Relaxed structures from a DFT study of these cases:
- perovskite SrTiO3 with 5 Zr for Ti in 8 formula units; one quasi-random cell, stress-free
- perovskite SrZrO3; stress-free

They can include metastable forms, forms that only their symmetry keeps from distorting, and reference structures, such as a clean host or a free molecule. Many lattices were held, and may come from another functional. Learned potentials proposed many of the starting structures, and made any amorphous part.

A crystal, started in the perovskite structure (24 O, 8 Sr, 3 Ti and 5 Zr atoms), relaxed in PBEsol with the lattice free:
40
Lattice="8.0409 0.0009 0.0041 0.0009 8.0351 0.0035 0.0041 0.0035 8.0511" pbc="T T T"
O 5.802 1.62 0.049
O 5.934 6.547 0.034
Sr 3.889 8.029 0.01
O 2.26 2.191 0.095
Sr 0.174 4.096 0.131
Sr 3.953 4.079 0.204
O 6.17 4.093 1.568
O 0.089 1.918 1.807
O 0.095 6.309 1.893
O 2.202 0.11 1.955
Ti 2.033 1.958 2.046
Zr 6.055 6.094 2.047
Zr 6.044 2.075 2.062
O 1.843 4.147 2.123
O 3.958 5.957 2.125
Ti 2.009 5.992 2.156
O 3.953 2.297 2.273
O 5.915 0.069 2.536
Sr 0.095 0.016 3.948
O 1.776 1.975 3.987
O 1.902 6.204 3.998
Sr 3.881 8.035 4.004
O 6.271 2.534 4.063
Sr 4.067 4.084 4.129
O 6.169 5.645 4.055
Sr 0.176 4.098 4.15
O 6.43 0.056 5.718
O 4.022 1.735 5.78
O 2.298 4.147 5.922
O 3.955 6.392 5.923
Zr 2.027 2.059 6.076
Zr 6.042 2.066 6.085
Zr 6.046 6.081 6.08
O 0.094 5.773 6.189
Ti 2.035 6.066 6.188
O 1.74 8.03 6.179
O 0.024 2.417 6.346
O 5.638 4.084 6.435
Sr 8.039 0.047 8.049
O 2.151 5.988 8.043

A crystal, started in the perovskite structure (24 O, 8 Sr, 3 Ti and 5 Zr atoms), relaxed in r2SCAN+rVV10 with the lattice free:
40
Lattice="8.0657 0.0038 -0.0044 0.0038 8.0491 0.0066 -0.0044 0.0066 8.0636" pbc="T T T"
Sr 0.03 0.043 0.017
O 5.829 1.622 0.043
O 6.015 6.563 0.03
Sr 3.916 8.037 0.042
O 2.262 2.163 0.097
Sr 0.155 4.112 0.113
Sr 3.951 4.088 0.18
O 6.17 4.102 1.57
O 0.09 1.95 1.817
O 2.171 0.11 1.978
Zr 6.071 6.106 2.046
O 0.097 6.282 1.96
Ti 2.037 1.969 2.053
Zr 6.064 2.081 2.058
O 1.886 4.154 2.106
O 3.967 6.004 2.066
Ti 2.023 6.007 2.154
O 3.962 2.267 2.269
O 5.951 0.07 2.524
Sr 0.108 0.013 3.97
O 1.783 2.013 3.992
O 1.966 6.188 4.007
Sr 3.921 8.047 4.028
O 6.279 2.543 4.062
Sr 0.159 4.114 4.122
Sr 4.044 4.083 4.121
O 6.119 5.655 4.056
O 6.403 0.061 5.69
O 4.027 1.771 5.787
O 2.297 4.16 5.973
O 3.96 6.399 5.989
Zr 2.027 2.067 6.085
Zr 6.056 2.073 6.088
O 0.091 5.8 6.143
Zr 6.061 6.097 6.085
Ti 2.035 6.085 6.191
O 1.745 8.047 6.157
O 0.019 2.401 6.352
O 5.684 4.097 6.462
O 2.092 6.034 8.057

A crystal, started in the perovskite structure (24 O, 8 Sr, 3 Ti and 5 Zr atoms), relaxed in LDA with the lattice free:
40
Lattice="7.9785 0.0026 0.0022 0.0026 7.9543 0.0076 0.0022 0.0076 7.9717" pbc="T T T"
O 5.752 1.581 0.049
O 2.133 5.924 0.006
O 5.883 6.504 0.036
O 2.252 2.167 0.099
Sr 0.183 4.062 0.138
Sr 3.914 4.046 0.206
O 6.119 4.054 1.527
O 0.089 1.897 1.782
O 2.181 0.098 1.938
O 0.097 6.243 1.875
Ti 2.015 1.953 2.025
Zr 5.997 2.058 2.04
Zr 6.009 6.036 2.029
O 1.834 4.094 2.104
Ti 1.996 5.944 2.125
O 3.928 5.896 2.117
O 3.921 2.273 2.262
O 5.873 0.069 2.538
Sr 0.102 0.02 3.897
O 1.754 1.957 3.948
O 6.229 2.534 4.024
O 6.128 5.567 4.017
O 1.886 6.14 3.973
Sr 3.84 7.958 3.955
Sr 0.185 4.065 4.111
Sr 4.037 4.051 4.088
O 6.407 0.06 5.653
O 3.991 1.699 5.719
O 2.294 4.109 5.867
O 3.922 6.345 5.864
Zr 2.011 2.044 6.014
Zr 5.995 2.051 6.024
Zr 5.999 6.026 6.02
O 0.095 5.702 6.139
Ti 2.017 6.012 6.115
O 1.712 7.949 6.121
O 0.024 2.411 6.297
O 5.569 4.047 6.381
Sr 7.971 0.055 7.962
Sr 3.849 7.957 7.976
